Relaxed structures: I4/mmm Sr4As2O(001) on F-43m ZnS(100)

5 cells of Sr4As2O(001) on 8 of ZnS(100), with [120] along [001]; the film is strained by −0.7% and −0.7% in the plane and +0.5% along its normal. The learned potential PET-MAD placed the film on the substrate, for up to three pairs of terminations. DFT then relaxed up to 6 Å on each side of the interface, with the rest of the substrate held and the rest of the film rigid, and the same atoms of each slab alone.

The interface (30 As, 15 O, 56 S, 60 Sr and 56 Zn atoms), relaxed in r2SCAN+rVV10:
217
Lattice="7.595 7.595 0 -7.595 7.595 0 0 0 56" pbc="T T F"
Zn 1.893 1.901 7.473
Zn -1.904 5.698 7.473
Zn 5.691 5.698 7.473
Zn 1.893 9.496 7.473
S -0.214 1.901 7.673
S -4.012 5.699 7.673
S 0.205 5.699 7.669
S 3.583 5.699 7.673
S -3.593 9.496 7.669
S -0.214 9.496 7.673
S 4.002 9.496 7.669
S 0.205 13.294 7.669
Zn -0.002 0.001 9.06
Zn -3.799 3.799 9.06
Zn -0.002 3.801 9.06
Zn 3.796 3.799 9.06
Zn -3.8 7.598 9.06
Zn -0.002 7.596 9.06
Zn 3.795 7.598 9.06
Zn -0.002 11.396 9.06
S -1.901 3.815 10.412
S 1.896 3.783 10.41
S -5.698 7.613 10.412
S -1.901 7.58 10.41
S 1.897 7.613 10.412
S 5.694 7.58 10.41
S -1.901 11.41 10.412
S 1.896 11.378 10.41
Zn -1.898 1.899 11.75
Zn 1.899 1.901 11.772
Zn -5.696 5.696 11.75
Zn -1.898 5.698 11.772
Zn 1.899 5.696 11.75
Zn 5.697 5.698 11.772
Zn -1.898 9.494 11.75
Zn 1.899 9.496 11.772
S 0 1.899 13.094
S -3.797 5.696 13.094
S 0 5.696 13.094
S 3.798 5.696 13.094
S -3.798 9.494 13.094
S 0 9.494 13.094
S 3.798 9.494 13.094
S 0 13.291 13.094
Zn 0 0 14.436
Zn -3.798 3.798 14.436
Zn 0 3.798 14.436
Zn 3.798 3.798 14.436
Zn -3.798 7.595 14.436
Zn 0 7.595 14.436
Zn 3.798 7.595 14.436
Zn 0 11.393 14.436
S -1.899 3.797 15.779
S 1.899 3.797 15.779
S -5.696 7.595 15.779
S -1.899 7.595 15.779
S 1.899 7.595 15.779
S 5.696 7.595 15.779
S -1.899 11.393 15.779
S 1.899 11.393 15.779
Zn -1.899 1.899 17.122
Zn 1.899 1.899 17.122
Zn -5.696 5.696 17.122
Zn -1.899 5.696 17.122
Zn 1.899 5.696 17.122
Zn 5.696 5.696 17.122
Zn -1.899 9.494 17.122
Zn 1.899 9.494 17.122
S 0 1.899 18.464
S -3.797 5.696 18.464
S 0 5.696 18.464
S 3.798 5.696 18.464
S -3.798 9.494 18.464
S 0 9.494 18.464
S 3.798 9.494 18.464
S 0 13.291 18.464
Zn 0 -0.001 19.793
Zn -3.788 3.794 19.796
Zn -0.05 3.792 19.816
Zn 3.789 3.795 19.795
Zn -3.706 7.599 19.804
Zn -0.006 7.595 19.82
Zn 3.701 7.594 19.803
Zn 0.041 11.398 19.814
S 1.872 3.747 21.115
S -5.642 7.571 21.059
S 5.639 7.627 21.053
S -1.888 11.426 21.106
S -1.941 3.802 21.203
S -1.853 7.604 21.238
S 1.843 7.583 21.23
S 1.948 11.375 21.177
Zn 1.787 1.81 22.423
Zn -5.433 5.718 22.448
Zn 5.77 5.778 22.394
Zn 1.988 5.599 22.48
Zn 5.465 9.449 22.478
Zn -2.011 9.588 22.493
Zn -1.759 5.659 22.595
Zn 1.724 9.533 22.579
S 0.174 13.526 23.601
S -0.183 1.605 23.712
S 3.93 5.52 23.799
S -3.956 9.655 23.827
S 0.166 5.47 23.979
S -3.608 5.897 24.01
S 3.584 9.301 23.975
S -0.18 9.717 23.984
Zn 0.488 3.361 24.919
Zn 2.999 7.231 24.948
Zn -0.476 11.846 24.911
Zn -2.961 7.962 24.968
Sr -5.784 6.711 25.896
Sr 5.542 8.869 26.1
Sr 3.815 3.817 26.232
Sr -1.124 5.536 26.609
Sr 1.173 9.729 26.593
As 0.827 2.459 27.145
As -0.782 12.784 27.124
As 2.341 6.874 27.202
As -2.286 8.395 27.204
As -3.749 3.804 27.315
Sr 4.605 6.108 29.339
O 0.808 9.887 29.338
Sr 0.021 0.033 29.388
Sr -1.511 3.09 29.436
Sr 1.548 4.617 29.383
O -0.763 5.384 29.352
Sr -3.097 6.102 29.434
Sr 0.019 7.636 29.444
Sr -4.558 9.151 29.353
Sr -1.501 10.651 29.384
Sr 1.567 12.184 29.365
Sr 3.128 9.16 29.465
O 3.818 3.833 29.572
O -5.341 6.895 29.688
O 5.383 8.371 29.653
As 0.782 2.316 31.599
As -3.775 3.835 31.599
As 2.301 6.873 31.599
As -2.256 8.392 31.599
As -0.737 12.949 31.599
Sr 3.818 3.835 32.205
Sr -0.739 5.354 32.205
Sr -5.296 6.873 32.205
Sr 5.337 8.392 32.205
Sr 0.78 9.911 32.205
Sr 0.78 2.316 34.719
Sr -3.777 3.835 34.719
Sr 2.299 6.873 34.719
Sr -2.258 8.392 34.719
Sr -0.739 12.949 34.719
As 3.818 3.834 35.326
As -0.739 5.353 35.326
As -5.296 6.872 35.326
As 5.337 8.391 35.326
As 0.78 9.91 35.326
Sr 0.02 0.037 37.558
O 0.78 2.316 37.557
Sr -1.498 3.075 37.559
O -3.777 3.835 37.557
Sr 1.539 4.594 37.558
Sr -3.018 6.113 37.558
Sr 4.577 6.113 37.559
O 2.299 6.873 37.557
Sr 0.021 7.632 37.559
O -2.258 8.392 37.557
Sr -4.537 9.151 37.559
Sr 3.058 9.151 37.558
Sr -1.499 10.67 37.558
Sr 1.539 12.189 37.559
O -0.739 12.949 37.557
As 3.82 3.835 39.791
As -0.737 5.354 39.791
As -5.294 6.873 39.791
As 5.339 8.392 39.791
As 0.782 9.911 39.791
Sr 0.78 2.316 40.397
Sr -3.777 3.835 40.397
Sr 2.299 6.873 40.397
Sr -2.258 8.392 40.397
Sr -0.739 12.949 40.397
Sr 3.818 3.835 42.911
Sr -0.739 5.354 42.911
Sr -5.296 6.873 42.911
Sr 5.337 8.392 42.911
Sr 0.78 9.911 42.911
As 0.78 2.315 43.518
As -3.777 3.834 43.518
As 2.299 6.872 43.518
As -2.258 8.391 43.518
As -0.739 12.948 43.518
Sr 0.019 0.039 45.79
Sr -1.503 3.076 45.787
Sr 1.538 4.596 45.79
Sr -3.019 6.115 45.79
Sr 4.573 6.114 45.787
Sr 0.016 7.633 45.787
Sr -4.541 9.152 45.787
Sr 3.057 9.153 45.79
Sr -1.5 10.672 45.79
Sr 1.535 12.19 45.787
O 3.817 3.834 45.92
O -0.741 5.353 45.92
O -5.298 6.872 45.92
O 5.336 8.39 45.92
O 0.778 9.909 45.92
As 0.779 2.312 47.995
As -3.778 3.831 47.995
As 2.298 6.869 47.995
As -2.259 8.388 47.995
As -0.74 12.945 47.995
Sr 3.815 3.843 48.533
Sr -0.742 5.362 48.533
Sr -5.299 6.881 48.533
Sr 5.334 8.4 48.533
Sr 0.777 9.919 48.533

The strained slab of I4/mmm Sr4As2O(001) alone (30 As, 15 O and 60 Sr atoms), relaxed in r2SCAN+rVV10:
105
Lattice="7.595 7.595 0 -7.595 7.595 0 0 0 35.84" pbc="T T F"
Sr 3.809 3.829 6.968
Sr -0.746 5.351 6.968
Sr -5.306 6.865 6.968
Sr 5.326 8.386 6.968
Sr 0.771 9.906 6.968
As 0.771 2.309 7.479
As -3.788 3.827 7.48
As 2.29 6.866 7.48
As -2.266 8.384 7.48
As -0.747 12.94 7.48
O 3.809 3.828 9.553
O -0.748 5.347 9.554
O -5.305 6.866 9.554
O 5.328 8.385 9.552
O 0.771 9.904 9.559
Sr 0.012 0.031 9.686
Sr -1.508 3.069 9.685
Sr 1.53 4.587 9.687
Sr -3.027 6.106 9.686
Sr 4.57 6.106 9.687
Sr 0.011 7.625 9.689
Sr -4.545 9.144 9.686
Sr 3.049 9.144 9.687
Sr -1.508 10.662 9.687
Sr 1.53 12.182 9.69
As 0.772 2.308 11.961
As -3.785 3.827 11.961
As 2.291 6.865 11.961
As -2.266 8.384 11.961
As -0.747 12.941 11.961
Sr 3.808 3.827 12.568
Sr -0.749 5.346 12.568
Sr -5.306 6.865 12.568
Sr 5.327 8.384 12.568
Sr 0.77 9.903 12.568
Sr 0.77 2.308 15.082
Sr -3.788 3.827 15.082
Sr 2.288 6.865 15.082
Sr -2.268 8.384 15.082
Sr -0.75 12.941 15.082
As 3.808 3.826 15.688
As -0.749 5.345 15.688
As -5.306 6.864 15.688
As 5.327 8.383 15.688
As 0.77 9.902 15.688
Sr 0.01 0.029 17.921
O 0.769 2.308 17.92
Sr -1.509 3.067 17.922
O -3.788 3.827 17.92
Sr 1.529 4.586 17.921
Sr -3.028 6.105 17.921
Sr 4.567 6.105 17.922
O 2.288 6.865 17.92
Sr 0.01 7.624 17.922
O -2.269 8.384 17.92
Sr -4.547 9.143 17.922
Sr 3.048 9.143 17.921
Sr -1.509 10.662 17.921
Sr 1.529 12.181 17.922
O -0.75 12.941 17.92
As 3.81 3.827 20.154
As -0.747 5.346 20.154
As -5.304 6.865 20.154
As 5.329 8.384 20.154
As 0.772 9.903 20.154
Sr 0.77 2.308 20.76
Sr -3.787 3.827 20.76
Sr 2.289 6.865 20.76
Sr -2.268 8.384 20.76
Sr -0.749 12.941 20.76
Sr 3.808 3.827 23.274
Sr -0.75 5.346 23.274
Sr -5.306 6.865 23.274
Sr 5.327 8.384 23.274
Sr 0.769 9.903 23.274
As 0.77 2.307 23.881
As -3.787 3.826 23.881
As 2.289 6.864 23.881
As -2.268 8.383 23.881
As -0.749 12.94 23.881
Sr -1.513 3.068 26.149
Sr 4.563 6.106 26.149
Sr 0.006 7.625 26.149
Sr -4.551 9.144 26.149
Sr 1.525 12.182 26.149
Sr 0.009 0.03 26.152
Sr 1.527 4.588 26.152
Sr -3.03 6.106 26.152
Sr 3.046 9.145 26.152
Sr -1.511 10.664 26.152
O 3.806 3.825 26.282
O -0.751 5.344 26.282
O -5.308 6.863 26.282
O 5.325 8.382 26.282
O 0.768 9.901 26.282
As 0.769 2.304 28.357
As -3.788 3.823 28.357
As 2.288 6.861 28.357
As -2.269 8.38 28.357
As -0.75 12.937 28.357
Sr 3.805 3.835 28.896
Sr -0.752 5.354 28.896
Sr -5.309 6.873 28.896
Sr 5.324 8.392 28.896
Sr 0.767 9.911 28.896

The interface (30 As, 15 O, 56 S, 60 Sr and 56 Zn atoms), relaxed in r2SCAN+rVV10:
217
Lattice="7.595 7.595 0 -7.595 7.595 0 0 0 57.6" pbc="T T F"
S -0.005 1.899 6.805
S -3.802 5.696 6.805
S 3.793 5.696 6.805
S -0.005 9.494 6.805
Zn -0.004 0.452 8.414
Zn -0.002 3.349 8.412
Zn -3.801 4.25 8.414
Zn 3.794 4.25 8.414
Zn -3.8 7.146 8.412
Zn 3.795 7.146 8.412
Zn -0.004 8.047 8.414
Zn -0.002 10.944 8.412
S -1.901 3.8 9.676
S 1.893 3.801 9.678
S -5.699 7.598 9.676
S -1.905 7.598 9.678
S 1.896 7.598 9.676
S 5.69 7.598 9.678
S -1.902 11.396 9.676
S 1.893 11.396 9.678
Zn -1.876 5.699 11.03
Zn 1.87 5.699 11.032
Zn -5.673 9.497 11.03
Zn -1.927 9.497 11.032
Zn 1.922 9.497 11.03
Zn 5.668 9.497 11.032
Zn -1.876 13.294 11.03
Zn 1.87 13.294 11.032
S -0.003 1.899 12.358
S -3.8 5.696 12.358
S -0.003 5.697 12.387
S 3.795 5.696 12.358
S -3.8 9.494 12.387
S -0.003 9.494 12.358
S 3.795 9.494 12.387
S -0.003 13.292 12.387
Zn 0 0 13.713
Zn -3.798 3.798 13.713
Zn 0 3.798 13.713
Zn 3.798 3.798 13.713
Zn -3.798 7.595 13.713
Zn 0 7.595 13.713
Zn 3.798 7.595 13.713
Zn 0 11.393 13.713
S -1.899 3.797 15.055
S 1.899 3.797 15.055
S -5.696 7.595 15.055
S -1.899 7.595 15.055
S 1.899 7.595 15.055
S 5.696 7.595 15.055
S -1.899 11.393 15.055
S 1.899 11.393 15.055
Zn -1.899 1.899 16.398
Zn 1.899 1.899 16.398
Zn -5.696 5.696 16.398
Zn -1.899 5.696 16.398
Zn 1.899 5.696 16.398
Zn 5.696 5.696 16.398
Zn -1.899 9.494 16.398
Zn 1.899 9.494 16.398
S 0 1.899 17.741
S -3.797 5.696 17.741
S 0 5.696 17.741
S 3.798 5.696 17.741
S -3.798 9.494 17.741
S 0 9.494 17.741
S 3.798 9.494 17.741
S 0 13.291 17.741
Zn 0 0 19.083
Zn -3.798 3.798 19.083
Zn 0 3.798 19.083
Zn 3.798 3.798 19.083
Zn -3.798 7.595 19.083
Zn 0 7.595 19.083
Zn 3.798 7.595 19.083
Zn 0 11.393 19.083
S 1.897 3.814 20.411
S -5.694 7.544 20.442
S -1.898 7.578 20.412
S 5.688 7.599 20.431
S -1.902 11.441 20.441
S 1.907 11.386 20.432
S -1.908 3.771 20.455
S 1.907 7.622 20.455
Zn 1.881 1.9 21.708
Zn -1.884 9.491 21.711
Zn -1.899 5.695 21.774
Zn 1.897 5.697 21.774
Zn 5.664 5.751 21.82
Zn 1.941 9.533 21.826
Zn 5.649 9.454 21.824
Zn 1.926 13.233 21.823
S -3.801 9.492 23.022
S 0.016 1.844 23.094
S 0 5.696 23.123
S -0.02 9.547 23.098
S -3.757 5.652 23.205
S 3.753 5.74 23.207
S -0.005 13.284 23.181
S 3.796 9.494 23.283
Zn -0.208 3.744 24.391
Zn -7.144 7.574 24.42
Zn -4.086 7.634 24.363
Zn 0.201 7.647 24.395
Zn -3.522 11.353 24.362
Zn -0.469 11.407 24.435
Zn -3.239 3.807 24.568
Zn 3.241 7.588 24.572
S -5.598 7.826 25.94
S -2.024 11.129 25.946
S -1.618 3.737 26.09
S 1.616 7.66 26.091
Sr 0.021 5.712 28.295
Sr 6.116 8.949 28.52
Sr 1.516 10.069 28.537
Sr -4.559 7.122 28.657
Sr -2.997 11.902 28.662
As 1.495 2.786 29.205
As -1.435 8.638 29.221
As 0.02 13.305 29.206
As -3.077 4.161 29.281
As 3.125 7.266 29.278
O -4.539 7.226 31.349
Sr 2.288 4.97 31.436
Sr -2.244 6.453 31.436
Sr 5.367 6.489 31.45
Sr -6.817 8.013 31.416
Sr -3.775 9.509 31.39
Sr -0.735 11.005 31.42
O -3.013 11.793 31.356
Sr 2.272 12.531 31.448
Sr -0.736 3.46 31.472
Sr 0.782 7.961 31.477
Sr 3.821 9.51 31.48
O 6.11 8.773 31.582
O 1.53 10.245 31.566
O 0.022 5.71 31.751
As 1.542 2.674 33.67
As -3.015 4.193 33.67
As 3.061 7.231 33.67
As -1.496 8.75 33.67
As 0.023 13.307 33.67
Sr 0.021 5.712 34.276
Sr -4.536 7.231 34.276
Sr 6.097 8.75 34.276
Sr 1.54 10.269 34.276
Sr -3.017 11.788 34.276
Sr 1.54 2.673 36.79
Sr -3.017 4.192 36.79
Sr 3.059 7.23 36.79
Sr -1.498 8.749 36.79
Sr 0.021 13.306 36.79
As 0.021 5.71 37.397
As -4.536 7.229 37.397
As 6.097 8.748 37.397
As 1.54 10.267 37.397
As -3.017 11.786 37.397
O 1.54 2.674 39.628
Sr -0.738 3.433 39.63
O -3.017 4.192 39.628
Sr 2.299 4.952 39.629
Sr -2.258 6.471 39.629
Sr 5.338 6.471 39.63
O 3.059 7.23 39.628
Sr -6.815 7.99 39.629
Sr 0.781 7.99 39.63
O -1.498 8.749 39.628
Sr -3.776 9.509 39.63
Sr 3.818 9.509 39.629
Sr -0.739 11.028 39.629
Sr 2.3 12.547 39.63
O 0.021 13.306 39.628
As 0.023 5.712 41.862
As -4.534 7.231 41.862
As 6.099 8.75 41.862
As 1.542 10.269 41.862
As -3.015 11.788 41.862
Sr 1.54 2.674 42.468
Sr -3.017 4.193 42.468
Sr 3.059 7.231 42.468
Sr -1.498 8.75 42.468
Sr 0.021 13.307 42.468
Sr 0.021 5.711 44.982
Sr -4.536 7.23 44.982
Sr 6.097 8.749 44.982
Sr 1.54 10.268 44.982
Sr -3.017 11.787 44.982
As 1.54 2.672 45.589
As -3.017 4.191 45.589
As 3.059 7.229 45.589
As -1.498 8.748 45.589
As 0.021 13.305 45.589
Sr -0.743 3.433 47.858
Sr 2.298 4.953 47.86
Sr -2.259 6.472 47.86
Sr 5.333 6.471 47.858
Sr -6.816 7.991 47.86
Sr 0.776 7.99 47.858
Sr -3.781 9.509 47.858
Sr 3.817 9.51 47.86
Sr -0.74 11.029 47.86
Sr 2.295 12.547 47.858
O 0.02 5.71 47.99
O -4.537 7.229 47.99
O 6.096 8.748 47.99
O 1.539 10.267 47.99
O -3.018 11.786 47.99
As 1.54 2.669 50.066
As -3.018 4.188 50.066
As 3.059 7.226 50.066
As -1.498 8.745 50.066
As 0.02 13.302 50.066
Sr 0.018 5.72 50.604
Sr -4.539 7.239 50.604
Sr 6.094 8.758 50.604
Sr 1.537 10.277 50.604
Sr -3.02 11.796 50.604
